Relaxed structures: P-3m1 PtSe2(0001) on P-3m1 MgCl2(0001)

1 cell of PtSe2(0001) on 1 of MgCl2(0001), with [1-210] along [11-20]; the film is strained by −3.1% and −3.1% in the plane and +5.1% along its normal. The learned potential PET-MAD placed the film on the substrate, for up to three pairs of terminations. DFT then relaxed up to 6 Å on each side of the interface, with the rest of the substrate held and the rest of the film rigid, and the same atoms of each slab alone.

The interface (8 Cl, 4 Mg, 3 Pt and 6 Se atoms), relaxed in r2SCAN+rVV10:
21
Lattice="3.6148 0 0 -1.8074 3.1305 0 0 0 50.4" pbc="T T F"
Cl 1.804 1.04 6.616
Mg 1.801 3.126 7.994
Cl -0.005 2.082 9.359
Cl 1.807 1.044 12.452
Mg 0 0 13.818
Cl 0 2.087 15.184
Cl 1.807 1.044 18.297
Mg 0 0 19.663
Cl 0 2.087 21.029
Cl 1.811 1.04 24.087
Mg -1.804 3.126 25.459
Cl 0.004 2.083 26.825
Se 1.811 3.123 29.961
Pt 0.003 2.08 31.33
Se 1.811 1.036 32.684
Se -1.796 3.118 35.567
Pt 0.012 2.074 36.942
Se 1.818 1.03 38.318
Se -1.794 3.122 41.128
Pt 0.015 2.08 42.484
Se 1.822 1.037 43.864

The strained slab of P-3m1 PtSe2(0001) alone (3 Pt and 6 Se atoms), relaxed in r2SCAN+rVV10:
9
Lattice="3.6148 0 0 -1.8074 3.1305 0 0 0 26.88" pbc="T T F"
Se -1.802 3.122 6.483
Pt 0.005 2.078 7.853
Se 1.813 1.035 9.206
Se -1.802 3.121 12.066
Pt 0.006 2.076 13.441
Se 1.813 1.033 14.817
Se -1.8 3.125 17.626
Pt 0.009 2.082 18.982
Se 1.816 1.039 20.362
